Relaxed crystal structures

La2O2(O2) (C2/m), relaxed in r2SCAN:
{"group": "C2/m", "cell": {"a": 6.811, "b": 4.126, "c": 6.684, "beta": 97.84}, "sites": [["La", "4i", 0.2009, 0, 0.2312], ["O", "4i", 0.1533, 0, 0.8614], ["O", "4i", 0.4271, 0, 0.5728]]}
